Relaxed structures: YPt3P

In YPt3P, a fraction x of the Pt atoms was replaced by Ag. Every composition used one cell of 10 atoms with 6 of these sites, and the atoms and the lattice relaxed.

YPt3P (P4mm), relaxed in AM05 (VASP):
{"group": "P4mm", "cell": {"a": 3.941, "c": 5.45}, "sites": [["P", "1a", 0, 0, 0.7512], ["Pt", "1a", 0, 0, 0.1593], ["Pt", "2c", 0, 0.5, 0.5152], ["Y", "1b", 0.5, 0.5, 0.9943]]}

YPt3P (P4mm), relaxed in TM (VASP):
{"group": "P4mm", "cell": {"a": 3.95, "c": 5.466}, "sites": [["P", "1a", 0, 0, 0.7527], ["Pt", "1a", 0, 0, 0.161], ["Pt", "2c", 0, 0.5, 0.5154], ["Y", "1b", 0.5, 0.5, 0.9908]]}

YPt3P (P4mm), relaxed in WC (SIESTA):
{"group": "P4mm", "cell": {"a": 3.963, "c": 5.479}, "sites": [["P", "1a", 0, 0, 0.7515], ["Pt", "1a", 0, 0, 0.1599], ["Pt", "2c", 0, 0.5, 0.5127], ["Y", "1b", 0.5, 0.5, 0.9985]]}

Y2AgPt5P2 (I4mm), relaxed in PBEsol (our DFT code):
{"group": "I4mm", "cell": {"a": 5.607, "c": 10.96}, "sites": [["Ag", "2a", 0, 0, 0.0901], ["P", "2a", 0, 0, 0.3732], ["P", "2a", 0, 0, 0.8771], ["Pt", "2a", 0, 0, 0.5775], ["Pt", "8c", 0.2478, 0.2478, 0.7588], ["Y", "4b", 0, 0.5, 0.4911]]}

Y2Ag3Pt3P2 (Fmm2), relaxed in PBEsol (our DFT code):
{"group": "Fmm2", "cell": {"a": 7.758, "b": 8.185, "c": 11.294}, "sites": [["Ag", "4a", 0, 0, 0.5152], ["Ag", "8c", 0, 0.234, 0.1567], ["P", "8c", 0, 0.2478, 0.866], ["Pt", "4a", 0, 0, 0.9852], ["Pt", "8b", 0.25, 0.25, 0.4823], ["Y", "8d", 0.248, 0, 0.7772]]}

Y2Ag3Pt3P2 (Fmm2), relaxed in AM05 (VASP):
{"group": "Fmm2", "cell": {"a": 7.755, "b": 8.176, "c": 11.268}, "sites": [["Ag", "4a", 0, 0, 0.5139], ["Ag", "8c", 0, 0.2348, 0.1567], ["P", "8c", 0, 0.2472, 0.8663], ["Pt", "4a", 0, 0, 0.9855], ["Pt", "8b", 0.25, 0.25, 0.4823], ["Y", "8d", 0.2482, 0, 0.7773]]}

Y2Ag3Pt3P2 (Fmm2), relaxed in TM (VASP):
{"group": "Fmm2", "cell": {"a": 7.734, "b": 8.197, "c": 11.377}, "sites": [["Ag", "4a", 0, 0, 0.5151], ["Ag", "8c", 0, 0.2344, 0.156], ["P", "8c", 0, 0.2474, 0.8655], ["Pt", "4a", 0, 0, 0.9861], ["Pt", "8b", 0.25, 0.25, 0.4825], ["Y", "8d", 0.248, 0, 0.7778]]}

Y2Ag3Pt3P2 (Fmm2), relaxed in r2SCAN+SOC (our DFT code):
{"group": "Fmm2", "cell": {"a": 7.77, "b": 8.285, "c": 11.446}, "sites": [["Ag", "4a", 0, 0, 0.5222], ["Ag", "8c", 0, 0.2303, 0.155], ["P", "8c", 0, 0.2477, 0.8644], ["Pt", "4a", 0, 0, 0.984], ["Pt", "8b", 0.25, 0.25, 0.4796], ["Y", "8d", 0.248, 0, 0.7802]]}

Y2Ag3Pt3P2 (Fmm2), relaxed in HSE06 (our DFT code):
{"group": "Fmm2", "cell": {"a": 7.72, "b": 8.333, "c": 11.526}, "sites": [["Ag", "4a", 0, 0, 0.5208], ["Ag", "8c", 0, 0.2301, 0.1545], ["P", "8c", 0, 0.2456, 0.8641], ["Pt", "4a", 0, 0, 0.9846], ["Pt", "8b", 0.25, 0.25, 0.4778], ["Y", "8d", 0.2487, 0, 0.7833]]}

Y2Ag3Pt3P2 (Fmm2), relaxed in WC (SIESTA):
{"group": "Fmm2", "cell": {"a": 7.748, "b": 8.217, "c": 11.414}, "sites": [["Ag", "4a", 0, 0, 0.519], ["Ag", "8c", 0, 0.2307, 0.1554], ["P", "8c", 0, 0.25, 0.8644], ["Pt", "4a", 0, 0, 0.984], ["Pt", "8b", 0.25, 0.25, 0.4824], ["Y", "8d", 0.2472, 0, 0.7786]]}

Y2Ag5PtP2 (Fmm2), relaxed in PBEsol (our DFT code):
{"group": "Fmm2", "cell": {"a": 7.684, "b": 8.117, "c": 11.947}, "sites": [["Ag", "4a", 0, 0, 0.5138], ["Ag", "8b", 0.25, 0.25, 0.0026], ["Ag", "8d", 0.2106, 0, 0.1522], ["P", "8d", 0.2417, 0, 0.3538], ["Pt", "4a", 0, 0, 0.9669], ["Y", "8c", 0, 0.2448, 0.7833]]}

YAg3P (P4mm), relaxed in TM (VASP):
{"group": "P4mm", "cell": {"a": 3.934, "c": 6.184}, "sites": [["Ag", "1a", 0, 0, 0.1923], ["Ag", "2c", 0, 0.5, 0.5034], ["P", "1a", 0, 0, 0.7972], ["Y", "1b", 0.5, 0.5, 0.9389]]}

YAg3P (P4mm), relaxed in r2SCAN+SOC (our DFT code):
{"group": "P4mm", "cell": {"a": 3.949, "c": 6.321}, "sites": [["Ag", "1b", 0.5, 0.5, 0.1944], ["Ag", "2c", 0, 0.5, 0.5001], ["P", "1b", 0.5, 0.5, 0.8049], ["Y", "1a", 0, 0, 0.9358]]}

YAg3P (P4mm), relaxed in HSE06 (our DFT code):
{"group": "P4mm", "cell": {"a": 3.96, "c": 6.35}, "sites": [["Ag", "1b", 0.5, 0.5, 0.1933], ["Ag", "2c", 0, 0.5, 0.5024], ["P", "1b", 0.5, 0.5, 0.8042], ["Y", "1a", 0, 0, 0.9329]]}

YAg3P (P4mm), relaxed in WC (SIESTA):
{"group": "P4mm", "cell": {"a": 3.932, "c": 6.223}, "sites": [["Ag", "1a", 0, 0, 0.1933], ["Ag", "2c", 0, 0.5, 0.5027], ["P", "1a", 0, 0, 0.7997], ["Y", "1b", 0.5, 0.5, 0.937]]}
